Relaxed structures from a DFT study of CF4 adsorbed on chlorinated rutile TiO2(110), with 2.6 terminal Cl and 2.6 bridging Cl per nm²

They can include metastable forms and reference structures, such as a clean host or a free molecule. Learned potentials proposed many of the starting structures, and made any amorphous part.

A slab (CCl6F4H12O75Ti36), relaxed in r2SCAN+rVV10 with the first 54 atoms held:
134
Lattice="10.9719 0 0 3.3121 10.4601 0 0 0 28" pbc="T T F"
H 0.694 0.504 5
H 3.074 2.247 5
H 5.455 3.991 5
H 7.835 5.734 5
H 10.216 7.477 5
H 12.597 9.221 5
H 6.2 1.511 5.433
O 2.484 1.582 5.391
O 4.865 3.325 5.391
H 8.581 3.255 5.433
H 10.962 4.998 5.433
O 7.245 5.068 5.391
H 2.371 6.741 5.433
O 9.626 6.812 5.391
H 4.751 8.485 5.433
O 12.007 8.555 5.391
H 7.132 10.228 5.433
O 3.415 10.299 5.391
O 6.676 0.872 6.001
O 9.057 2.615 6.001
O 11.438 4.358 6.001
O 2.846 6.102 6.001
O 5.227 7.845 6.001
O 7.608 9.588 6.001
Ti 0 0 7.27
Ti 5.486 0 7.27
O 9.032 0.152 7.27
O 4.321 1.591 7.27
Ti 2.381 1.743 7.27
Ti 7.867 1.743 7.27
O 11.413 1.895 7.27
O 6.701 3.335 7.27
Ti 4.761 3.487 7.27
Ti 10.247 3.487 7.27
O 2.821 3.639 7.27
O 9.082 5.078 7.27
Ti 1.656 5.23 7.27
Ti 7.142 5.23 7.27
O 5.202 5.382 7.27
O 11.463 6.821 7.27
Ti 4.037 6.973 7.27
Ti 9.523 6.973 7.27
O 7.583 7.125 7.27
O 2.871 8.565 7.27
Ti 6.417 8.717 7.27
Ti 11.903 8.717 7.27
O 9.963 8.869 7.27
O 5.252 10.308 7.27
O 6.676 0.872 8.538
O 9.057 2.615 8.538
O 11.438 4.358 8.538
O 2.846 6.102 8.538
O 5.227 7.845 8.538
O 7.608 9.588 8.538
O 0.031 0.002 9.269
O 2.416 1.744 9.302
O 4.763 3.457 9.296
O 7.163 5.218 9.277
O 9.546 6.969 9.286
O 11.911 8.704 9.276
Ti 5.91 4.309 10.445
Ti 13.11 9.577 10.364
O 8.629 0.709 10.53
Ti 1.296 0.926 10.497
O 10.999 2.453 10.539
Ti 9.071 2.624 10.55
O 7.138 2.751 10.545
O 2.417 4.203 10.544
O 9.504 4.489 10.542
O 4.801 5.947 10.527
Ti 8.358 6.12 10.486
O 11.895 6.248 10.534
O 7.18 7.687 10.532
O 3.297 7.993 10.532
O 9.566 9.437 10.543
Ti 7.611 9.592 10.53
O 5.688 9.732 10.541
Ti 6.698 0.848 10.572
O 4.765 1.009 10.572
Ti 11.464 4.344 10.597
Ti 2.859 6.096 10.557
Ti 5.235 7.833 10.65
Ti 10.67 7.776 10.605
Ti 3.602 2.623 10.733
O 2.384 1.722 11.848
O 4.802 3.501 11.837
O 7.166 5.217 11.776
O 9.533 6.959 11.811
O 11.925 8.721 11.807
O 3.307 10.444 11.778
O 11.462 4.365 12.505
O 2.855 6.098 12.501
O 5.232 7.841 12.542
O 7.612 9.569 12.508
O 6.715 0.873 12.58
O 9.065 2.591 12.568
Ti 7.163 5.227 13.547
Ti 3.328 10.449 13.547
Ti 11.893 8.728 13.605
Ti 7.889 1.759 13.69
O 11.409 1.861 13.828
O 6.751 3.345 13.849
O 9.082 5.076 13.841
O 5.262 5.396 13.796
Ti 3.94 6.899 13.809
O 7.583 7.085 13.833
O 2.871 8.58 13.847
Ti 6.478 8.736 13.815
O 9.993 8.86 13.848
O 5.218 10.274 13.826
O 9.055 0.138 13.865
O 4.343 1.601 13.877
O 2.854 3.601 13.872
Ti 10.4 3.579 13.861
O 11.474 6.864 13.885
Ti 8.688 10.404 13.885
Ti 2.375 1.727 14.047
Ti 4.783 3.514 14.032
Ti 1.696 5.235 13.968
Ti 9.54 6.96 14.067
O 11.475 4.369 15.037
O 2.874 6.103 15.023
O 7.587 9.563 14.999
Cl 9.112 2.647 15.649
Cl 6.676 0.789 15.657
Cl 5.254 7.81 15.663
F 12.111 8.755 16.102
Cl 4.895 3.692 16.238
Cl 2.264 1.607 16.253
Cl 9.454 6.95 16.278
F 13.83 10.076 16.367
C 12.963 9.293 17.006
F 13.597 8.323 17.611
F 12.271 10.007 17.858

A slab (CCl6F4H12O75Ti36), relaxed in r2SCAN+rVV10 with the first 54 atoms held:
134
Lattice="10.9719 0 0 3.3121 10.4601 0 0 0 28" pbc="T T F"
H 0.694 0.504 5
H 3.074 2.247 5
H 5.455 3.991 5
H 7.835 5.734 5
H 10.216 7.477 5
H 12.597 9.221 5
H 6.2 1.511 5.433
O 2.484 1.582 5.391
O 4.865 3.325 5.391
H 8.581 3.255 5.433
H 10.962 4.998 5.433
O 7.245 5.068 5.391
H 2.371 6.741 5.433
O 9.626 6.812 5.391
H 4.751 8.485 5.433
O 12.007 8.555 5.391
H 7.132 10.228 5.433
O 3.415 10.299 5.391
O 6.676 0.872 6.001
O 9.057 2.615 6.001
O 11.438 4.358 6.001
O 2.846 6.102 6.001
O 5.227 7.845 6.001
O 7.608 9.588 6.001
Ti 0 0 7.27
Ti 5.486 0 7.27
O 9.032 0.152 7.27
O 4.321 1.591 7.27
Ti 2.381 1.743 7.27
Ti 7.867 1.743 7.27
O 11.413 1.895 7.27
O 6.701 3.335 7.27
Ti 4.761 3.487 7.27
Ti 10.247 3.487 7.27
O 2.821 3.639 7.27
O 9.082 5.078 7.27
Ti 1.656 5.23 7.27
Ti 7.142 5.23 7.27
O 5.202 5.382 7.27
O 11.463 6.821 7.27
Ti 4.037 6.973 7.27
Ti 9.523 6.973 7.27
O 7.583 7.125 7.27
O 2.871 8.565 7.27
Ti 6.417 8.717 7.27
Ti 11.903 8.717 7.27
O 9.963 8.869 7.27
O 5.252 10.308 7.27
O 6.676 0.872 8.538
O 9.057 2.615 8.538
O 11.438 4.358 8.538
O 2.846 6.102 8.538
O 5.227 7.845 8.538
O 7.608 9.588 8.538
O 0.031 0.002 9.269
O 2.415 1.744 9.302
O 4.763 3.457 9.296
O 7.163 5.218 9.277
O 9.546 6.969 9.286
O 11.911 8.704 9.276
Ti 5.909 4.309 10.444
Ti 13.111 9.575 10.363
O 8.629 0.709 10.53
Ti 1.295 0.928 10.497
O 10.999 2.453 10.539
Ti 9.07 2.623 10.55
O 7.138 2.751 10.544
O 2.417 4.203 10.544
O 9.504 4.489 10.542
O 4.801 5.947 10.527
Ti 8.358 6.119 10.486
O 11.895 6.248 10.533
O 7.181 7.688 10.531
O 3.297 7.993 10.532
O 9.566 9.437 10.543
Ti 7.61 9.591 10.529
O 5.688 9.732 10.54
Ti 6.698 0.848 10.571
O 4.765 1.009 10.572
Ti 11.464 4.346 10.597
Ti 2.858 6.095 10.556
Ti 5.235 7.833 10.65
Ti 10.668 7.777 10.605
Ti 3.601 2.621 10.732
O 2.384 1.722 11.848
O 4.802 3.501 11.837
O 7.166 5.217 11.776
O 9.533 6.96 11.811
O 11.924 8.722 11.806
O 3.307 10.445 11.778
O 11.462 4.366 12.505
O 2.854 6.096 12.5
O 5.233 7.841 12.542
O 7.612 9.568 12.507
O 6.714 0.873 12.579
O 9.065 2.591 12.568
Ti 7.163 5.228 13.546
Ti 3.327 10.45 13.548
Ti 11.893 8.728 13.603
Ti 7.888 1.76 13.689
O 11.409 1.862 13.829
O 6.751 3.346 13.847
O 9.082 5.077 13.842
O 5.263 5.396 13.794
Ti 3.94 6.899 13.807
O 7.583 7.086 13.834
O 2.871 8.579 13.843
Ti 6.477 8.737 13.816
O 9.993 8.86 13.847
O 5.218 10.274 13.826
O 9.054 0.138 13.864
O 4.342 1.601 13.876
O 2.854 3.601 13.872
Ti 10.399 3.58 13.86
O 11.475 6.864 13.886
Ti 8.688 10.404 13.882
Ti 2.375 1.727 14.048
Ti 4.782 3.514 14.029
Ti 1.695 5.235 13.968
Ti 9.54 6.962 14.067
O 11.474 4.368 15.036
O 2.875 6.103 15.023
O 7.586 9.564 14.998
Cl 9.111 2.647 15.648
Cl 6.676 0.789 15.655
Cl 5.254 7.809 15.663
F 12.138 8.757 16.117
Cl 4.896 3.692 16.235
Cl 2.266 1.609 16.253
Cl 9.456 6.953 16.278
F 13.853 10.092 16.34
C 12.986 9.328 17.003
F 13.624 8.38 17.64
F 12.292 10.067 17.831

A slab (CCl6F4H12O75Ti36), relaxed in r2SCAN+rVV10 with the first 54 atoms held:
134
Lattice="10.9719 0 0 3.3121 10.4601 0 0 0 28" pbc="T T F"
H 0.694 0.504 5
H 3.074 2.247 5
H 5.455 3.991 5
H 7.835 5.734 5
H 10.216 7.477 5
H 12.597 9.221 5
H 6.2 1.511 5.433
O 2.484 1.582 5.391
O 4.865 3.325 5.391
H 8.581 3.255 5.433
H 10.962 4.998 5.433
O 7.245 5.068 5.391
H 2.371 6.741 5.433
O 9.626 6.812 5.391
H 4.751 8.485 5.433
O 12.007 8.555 5.391
H 7.132 10.228 5.433
O 3.415 10.299 5.391
O 6.676 0.872 6.001
O 9.057 2.615 6.001
O 11.438 4.358 6.001
O 2.846 6.102 6.001
O 5.227 7.845 6.001
O 7.608 9.588 6.001
Ti 0 0 7.27
Ti 5.486 0 7.27
O 9.032 0.152 7.27
O 4.321 1.591 7.27
Ti 2.381 1.743 7.27
Ti 7.867 1.743 7.27
O 11.413 1.895 7.27
O 6.701 3.335 7.27
Ti 4.761 3.487 7.27
Ti 10.247 3.487 7.27
O 2.821 3.639 7.27
O 9.082 5.078 7.27
Ti 1.656 5.23 7.27
Ti 7.142 5.23 7.27
O 5.202 5.382 7.27
O 11.463 6.821 7.27
Ti 4.037 6.973 7.27
Ti 9.523 6.973 7.27
O 7.583 7.125 7.27
O 2.871 8.565 7.27
Ti 6.417 8.717 7.27
Ti 11.903 8.717 7.27
O 9.963 8.869 7.27
O 5.252 10.308 7.27
O 6.676 0.872 8.538
O 9.057 2.615 8.538
O 11.438 4.358 8.538
O 2.846 6.102 8.538
O 5.227 7.845 8.538
O 7.608 9.588 8.538
O 0.031 0.002 9.269
O 2.416 1.744 9.302
O 4.763 3.456 9.296
O 7.163 5.218 9.277
O 9.546 6.969 9.286
O 11.911 8.704 9.276
Ti 5.909 4.309 10.444
Ti 13.111 9.575 10.363
O 8.629 0.709 10.53
Ti 1.295 0.927 10.497
O 10.999 2.453 10.539
Ti 9.071 2.622 10.55
O 7.138 2.751 10.545
O 2.417 4.203 10.544
O 9.504 4.489 10.542
O 4.801 5.947 10.527
Ti 8.359 6.118 10.486
O 11.895 6.248 10.534
O 7.181 7.687 10.531
O 3.298 7.993 10.532
O 9.566 9.437 10.543
Ti 7.61 9.591 10.53
O 5.688 9.732 10.541
Ti 6.698 0.848 10.571
O 4.765 1.009 10.572
Ti 11.464 4.345 10.597
Ti 2.858 6.096 10.556
Ti 5.236 7.832 10.65
Ti 10.668 7.777 10.606
Ti 3.602 2.621 10.732
O 2.383 1.722 11.848
O 4.802 3.501 11.836
O 7.166 5.217 11.775
O 9.533 6.96 11.812
O 11.925 8.721 11.806
O 3.307 10.444 11.778
O 11.463 4.365 12.504
O 2.855 6.097 12.5
O 5.233 7.841 12.542
O 7.612 9.568 12.507
O 6.715 0.873 12.58
O 9.065 2.591 12.568
Ti 7.164 5.228 13.546
Ti 3.328 10.45 13.547
Ti 11.894 8.727 13.605
Ti 7.889 1.759 13.69
O 11.409 1.861 13.828
O 6.751 3.346 13.848
O 9.082 5.076 13.84
O 5.263 5.396 13.795
Ti 3.941 6.899 13.808
O 7.583 7.085 13.833
O 2.871 8.579 13.845
Ti 6.478 8.737 13.815
O 9.994 8.86 13.848
O 5.218 10.274 13.825
O 9.055 0.138 13.865
O 4.343 1.601 13.876
O 2.855 3.601 13.872
Ti 10.399 3.579 13.86
O 11.475 6.864 13.884
Ti 8.688 10.404 13.883
Ti 2.375 1.728 14.046
Ti 4.783 3.514 14.03
Ti 1.696 5.235 13.967
Ti 9.539 6.961 14.065
O 11.475 4.368 15.036
O 2.875 6.102 15.023
O 7.587 9.563 14.998
Cl 9.111 2.647 15.649
Cl 6.675 0.79 15.656
Cl 5.254 7.81 15.663
F 12.123 8.757 16.106
Cl 4.895 3.692 16.236
Cl 2.266 1.609 16.251
Cl 9.456 6.951 16.276
F 13.841 10.082 16.352
C 12.974 9.309 17.002
F 13.608 8.348 17.622
F 12.281 10.036 17.843
